Relaxed surfaces of Pb8Zr5Ti3O24 (Pm)

Miller indices refer to the conventional cell with roughly a = 8.2 Å, b = 8.1 Å, c = 8.4 Å, beta = 90.9°. A slab's termination, or an adsorbate's site, needn't be the most stable one. Unless it was free, the lattice is the bulk crystal's, which may come from another functional.

A (001) slab (24 O, 8 Pb, 3 Ti and 5 Zr atoms), relaxed in r2SCAN with the first 16 atoms held:
40
Lattice="8.1853 0 0 0 8.097 0 0 0 23.2739" pbc="T T F"
O 7.885 4.048 9.95
O 7.989 0 9.984
O 5.808 2.102 10.028
O 5.808 5.995 10.028
O 3.903 0 10.223
O 1.835 2.031 10.162
O 3.915 4.048 10.16
O 1.835 6.066 10.162
Pb 4.042 2.11 11.625
Pb 4.042 5.987 11.625
Pb 0.063 2.011 11.814
Pb 0.063 6.086 11.814
O 1.573 0 12.072
O 1.611 4.048 12.056
O 5.913 4.048 12.137
O 5.969 0 12.153
Pb 4.002 6.629 7.07
Pb 4.107 2.585 7.355
O 2.423 3.95 7.775
O 2.422 7.957 7.766
O 5.504 8.034 7.77
O 5.651 4.069 7.934
Zr 5.962 0.003 9.647
Zr 1.828 4.051 9.604
Zr 1.887 8.089 9.622
Ti 6.002 4.08 9.655
Ti 5.824 0.001 13.858
Ti 5.824 4.049 13.85
Zr 1.969 0 13.954
Zr 1.955 4.048 13.952
O 3.956 4.049 14.133
O 3.963 8.095 14.136
O 6.049 2.028 14.266
O 6.05 6.068 14.265
O 1.611 6.074 14.449
O 1.612 2.023 14.45
O 7.859 0 14.583
O 7.869 4.048 14.558
Pb 7.772 2.027 15.705
Pb 7.773 6.07 15.704

A (001) slab (24 O, 8 Pb, 3 Ti and 5 Zr atoms), relaxed in r2SCAN with the first 20 atoms held:
40
Lattice="8.1853 0 0 0 8.097 0 0 0 23.2739" pbc="T T F"
Pb 4.002 6.629 5.82
Pb 4.107 2.585 6.105
O 2.423 3.95 6.525
O 2.422 7.957 6.516
O 5.504 8.034 6.52
O 5.651 4.069 6.684
Zr 5.962 0.003 8.397
Zr 1.828 4.051 8.354
Ti 6.002 4.08 8.405
Zr 1.887 8.089 8.372
O 7.989 0 8.734
O 7.885 4.048 8.7
O 5.808 2.102 8.778
O 5.808 5.995 8.778
O 1.835 2.031 8.912
O 3.915 4.048 8.91
O 1.835 6.066 8.912
O 3.903 0 8.973
Pb 4.042 2.11 10.375
Pb 4.042 5.987 10.375
Pb 8.052 2.034 10.298
Pb 8.064 6.082 10.314
O 1.645 4.048 10.899
O 5.995 4.049 10.897
O 1.622 8.087 10.91
O 6.044 8.093 10.862
Ti 5.842 -0.001 12.589
Ti 5.841 4.049 12.619
Zr 1.934 4.046 12.77
Zr 1.949 8.095 12.763
O 3.99 8.094 12.838
O 3.974 4.048 12.858
O 6.055 2.02 12.982
O 6.055 6.073 12.984
O 1.621 2.022 13.317
O 1.621 6.07 13.319
O 7.834 4.047 13.359
O 7.83 8.094 13.356
Pb 7.758 2.015 14.481
Pb 7.758 6.077 14.482

A (001) slab with OH added as an adsorbate (1 H, 25 O, 8 Pb, 3 Ti and 5 Zr atoms, net moment 1 μB), relaxed in r2SCAN with the first 22 atoms held:
42
Lattice="0 8.097 0 -8.1853 0 0 0 0 23.2739" pbc="T T F"
Pb -0.413 2.027 6.319
Pb -0.413 6.07 6.319
O -0.327 0 7.441
O -0.316 4.048 7.466
O -6.574 2.023 7.574
O -6.574 6.074 7.575
O -2.136 2.028 7.758
O -2.135 6.068 7.758
O -4.229 4.049 7.891
O -4.222 8.095 7.888
Zr -6.217 0 8.07
Zr -6.23 4.048 8.072
Ti -2.361 0.001 8.166
Ti -2.361 4.049 8.174
O -2.216 0 9.871
O -2.272 4.048 9.887
O -6.613 0 9.952
O -6.575 4.048 9.968
Pb -8.122 2.011 10.21
Pb -8.122 6.086 10.21
Pb -4.144 2.11 10.399
Pb -4.144 5.987 10.399
O -4.292 8.095 11.663
O -6.346 2.029 11.794
O -2.329 2.087 11.817
O -4.282 4.03 11.756
O -2.327 6.017 11.869
O -6.352 6.065 11.865
O -0.198 0.003 12
O -0.26 4.059 11.987
Ti -2.131 4.068 12.242
Zr -6.288 0.004 12.346
Zr -2.222 0.011 12.265
Zr -6.333 4.04 12.372
O -2.437 3.912 13.963
O -5.746 0.127 14.205
O -2.757 0.26 14.157
O -5.806 3.754 14.224
Pb -4.057 2.406 14.347
Pb -4.211 7.337 15.475
O -4.156 1.387 16.396
H -4.985 1.637 16.824

A (001) slab with OH added as an adsorbate (1 H, 25 O, 8 Pb, 3 Ti and 5 Zr atoms, net moment 0.5 μB), relaxed in r2SCAN with the first 20 atoms held:
42
Lattice="0 8.097 0 -8.1853 0 0 0 0 23.2739" pbc="T T F"
Pb -4.184 6.629 5.82
Pb -4.079 2.585 6.105
O -5.762 3.95 6.525
O -5.763 7.957 6.516
O -2.681 8.034 6.52
O -2.534 4.069 6.684
Zr -2.223 0.003 8.397
Zr -6.358 4.051 8.354
Ti -2.183 4.08 8.405
Zr -6.298 8.089 8.372
O -0.196 0 8.734
O -0.301 4.048 8.7
O -2.377 2.102 8.778
O -2.377 5.995 8.778
O -6.35 2.031 8.912
O -4.27 4.048 8.91
O -6.35 6.066 8.912
O -4.283 0 8.973
Pb -4.144 2.11 10.375
Pb -4.144 5.987 10.375
Pb -0.074 2.092 10.35
Pb -0.063 6.035 10.347
O -2.223 4.047 10.84
O -6.563 8.075 10.813
O -2.165 8.086 10.827
O -6.667 4.032 10.956
Ti -2.342 0.03 12.562
Ti -2.366 4.118 12.579
Zr -6.261 8.064 12.679
O -4.233 8.052 12.797
O -2.202 1.942 12.935
Zr -6.228 4.007 12.924
O -4.239 3.991 12.871
O -2.206 6.016 12.925
O -6.676 1.939 13.144
O -6.677 6.083 13.128
O -0.541 3.987 13.313
O -0.432 8.049 13.305
Pb -0.389 2.029 14.491
Pb -0.373 5.98 14.468
O -6.72 4.029 15.041
H -6.009 4.031 15.685

A (001) slab with OH added as an adsorbate (1 H, 25 O, 8 Pb, 3 Ti and 5 Zr atoms, net moment 0.3 μB), relaxed in r2SCAN with the first 20 atoms held:
42
Lattice="0 8.097 0 -8.1853 0 0 0 0 23.2739" pbc="T T F"
Pb -4.184 6.629 5.82
Pb -4.079 2.585 6.105
O -5.762 3.95 6.525
O -5.763 7.957 6.516
O -2.681 8.034 6.52
O -2.534 4.069 6.684
Zr -2.223 0.003 8.397
Zr -6.358 4.051 8.354
Ti -2.183 4.08 8.405
Zr -6.298 8.089 8.372
O -0.196 0 8.734
O -0.301 4.048 8.7
O -2.377 2.102 8.778
O -2.377 5.995 8.778
O -6.35 2.031 8.912
O -4.27 4.048 8.91
O -6.35 6.066 8.912
O -4.283 0 8.973
Pb -4.144 2.11 10.375
Pb -4.144 5.987 10.375
Pb -0.21 2.128 10.314
Pb -0.134 6.122 10.316
O -6.573 4.044 10.816
O -2.123 8.057 10.772
O -2.163 3.994 10.918
O -6.585 8.028 10.871
Ti -2.32 0.011 12.519
Zr -6.311 4.016 12.709
Ti -2.418 4.154 12.718
O -4.194 8.039 12.741
Zr -6.267 8.07 12.736
O -4.25 4.054 12.755
O -2.116 1.878 12.857
O -2.135 6.054 12.892
O -6.504 1.99 13.225
O -0.224 4.014 13.245
O -6.524 6.043 13.29
O -0.357 8.019 13.286
Pb -0.553 2.091 14.463
Pb -0.45 5.996 14.467
O -2.266 3.911 14.774
H -3.138 3.775 15.155

A (001) slab with OH added as an adsorbate (1 H, 25 O, 8 Pb, 3 Ti and 5 Zr atoms, net moment 1 μB), relaxed in HSE06+D4 with the first 22 atoms held:
42
Lattice="0 8.097 0 -8.1853 0 0 0 0 23.2739" pbc="T T F"
Pb -0.413 2.027 6.319
Pb -0.413 6.07 6.319
O -0.327 0 7.441
O -0.316 4.048 7.466
O -6.574 2.023 7.574
O -6.574 6.074 7.575
O -2.136 2.028 7.758
O -2.135 6.068 7.758
O -4.229 4.049 7.891
O -4.222 8.095 7.888
Zr -6.217 0 8.07
Zr -6.23 4.048 8.072
Ti -2.361 0.001 8.166
Ti -2.361 4.049 8.174
O -2.216 0 9.871
O -2.272 4.048 9.887
O -6.613 0 9.952
O -6.575 4.048 9.968
Pb -8.122 2.011 10.21
Pb -8.122 6.086 10.21
Pb -4.144 2.11 10.399
Pb -4.144 5.987 10.399
O -4.301 8.092 11.644
O -4.291 4.032 11.732
O -6.359 2.029 11.784
O -2.334 2.094 11.794
O -2.329 6.018 11.85
O -6.368 6.058 11.84
O -0.212 0.005 11.976
O -0.263 4.06 11.968
Zr -2.229 0.017 12.229
Ti -2.116 4.078 12.205
Zr -6.331 4.038 12.337
Zr -6.302 8.092 12.313
O -2.426 3.927 13.912
O -2.789 0.29 14.098
O -5.793 0.049 14.159
O -5.779 3.752 14.175
Pb -4.025 2.449 14.279
Pb -4.229 7.349 15.423
O -4.196 1.437 16.298
H -5.029 1.703 16.701

A (001) slab with CO added as an adsorbate (1 C, 25 O, 8 Pb, 3 Ti and 5 Zr atoms), relaxed in r2SCAN with the first 20 atoms held:
42
Lattice="0 8.097 0 -8.1853 0 0 0 0 23.2739" pbc="T T F"
Pb -4.184 6.629 5.82
Pb -4.079 2.585 6.105
O -5.762 3.95 6.525
O -5.763 7.957 6.516
O -2.681 8.034 6.52
O -2.534 4.069 6.684
Zr -2.223 0.003 8.397
Zr -6.358 4.051 8.354
Ti -2.183 4.08 8.405
Zr -6.298 8.089 8.372
O -0.196 0 8.734
O -0.301 4.048 8.7
O -2.377 2.102 8.778
O -2.377 5.995 8.778
O -6.35 2.031 8.912
O -4.27 4.048 8.91
O -6.35 6.066 8.912
O -4.283 0 8.973
Pb -4.144 2.11 10.375
Pb -4.144 5.987 10.375
Pb -0.124 2.032 10.298
Pb -0.108 6.095 10.318
O -6.536 4.039 10.883
O -2.2 4.048 10.908
O -6.574 8.074 10.916
O -2.143 8.093 10.868
Ti -2.338 0.025 12.595
Ti -2.35 4.077 12.628
Zr -6.254 4.027 12.755
Zr -6.249 8.076 12.783
O -4.199 8.069 12.848
O -4.217 4.025 12.873
O -2.139 1.974 13
O -2.14 6.039 13.004
O -6.585 2.014 13.292
O -6.584 6.034 13.295
O -0.367 4.017 13.363
O -0.359 8.063 13.36
Pb -0.424 1.997 14.484
Pb -0.424 6.054 14.487
C -5.33 8.022 15.342
O -4.57 7.96 16.172

A (001) slab (24 O, 8 Pb, 3 Ti and 5 Zr atoms), relaxed in HSE06+D4 with the first 20 atoms held:
40
Lattice="0 8.097 0 -8.1853 0 0 0 0 23.2739" pbc="T T F"
Pb -4.184 6.629 5.82
Pb -4.079 2.585 6.105
O -5.762 3.95 6.525
O -5.763 7.957 6.516
O -2.681 8.034 6.52
O -2.534 4.069 6.684
Zr -2.223 0.003 8.397
Zr -6.358 4.051 8.354
Ti -2.183 4.08 8.405
Zr -6.298 8.089 8.372
O -0.196 0 8.734
O -0.301 4.048 8.7
O -2.377 2.102 8.778
O -2.377 5.995 8.778
O -6.35 2.031 8.912
O -4.27 4.048 8.91
O -6.35 6.066 8.912
O -4.283 0 8.973
Pb -4.144 2.11 10.375
Pb -4.144 5.987 10.375
Pb -0.131 2.036 10.272
Pb -0.115 6.086 10.29
O -2.145 8.092 10.84
O -6.525 4.038 10.874
O -2.187 4.048 10.88
O -6.545 8.074 10.883
Ti -2.346 0.026 12.547
Ti -2.346 4.074 12.58
Zr -6.238 4.026 12.726
Zr -6.222 8.075 12.717
O -4.207 4.022 12.814
O -4.19 8.069 12.793
O -2.135 1.975 12.936
O -2.134 6.028 12.943
O -6.559 1.998 13.251
O -0.356 4.015 13.301
O -6.559 6.047 13.253
O -0.361 8.062 13.293
Pb -0.421 1.99 14.402
Pb -0.421 6.056 14.406

A (001) slab with CO added as an adsorbate (1 C, 25 O, 8 Pb, 3 Ti and 5 Zr atoms), relaxed in HSE06+D4 with the first 20 atoms held:
42
Lattice="0 8.097 0 -8.1853 0 0 0 0 23.2739" pbc="T T F"
Pb -4.184 6.629 5.82
Pb -4.079 2.585 6.105
O -5.762 3.95 6.525
O -5.763 7.957 6.516
O -2.681 8.034 6.52
O -2.534 4.069 6.684
Zr -2.223 0.003 8.397
Zr -6.358 4.051 8.354
Ti -2.183 4.08 8.405
Zr -6.298 8.089 8.372
O -0.196 0 8.734
O -0.301 4.048 8.7
O -2.377 2.102 8.778
O -2.377 5.995 8.778
O -6.35 2.031 8.912
O -4.27 4.048 8.91
O -6.35 6.066 8.912
O -4.283 0 8.973
Pb -4.144 2.11 10.375
Pb -4.144 5.987 10.375
Pb -0.122 2.045 10.272
Pb -0.108 6.08 10.288
O -6.538 4.036 10.88
O -2.184 4.047 10.882
O -6.537 8.073 10.872
O -2.154 8.096 10.852
Ti -2.349 0.04 12.558
Ti -2.344 4.084 12.581
Zr -6.257 4.024 12.744
Zr -6.222 8.067 12.707
O -4.213 4.018 12.812
O -4.196 8.062 12.817
O -2.147 1.973 12.959
O -2.143 6.004 12.958
O -6.575 1.978 13.235
O -6.58 6.055 13.234
O -0.354 4.004 13.304
O -0.386 8.054 13.3
Pb -0.416 1.987 14.408
Pb -0.425 6.049 14.411
C -5.282 3.972 15.321
O -4.506 3.927 16.13
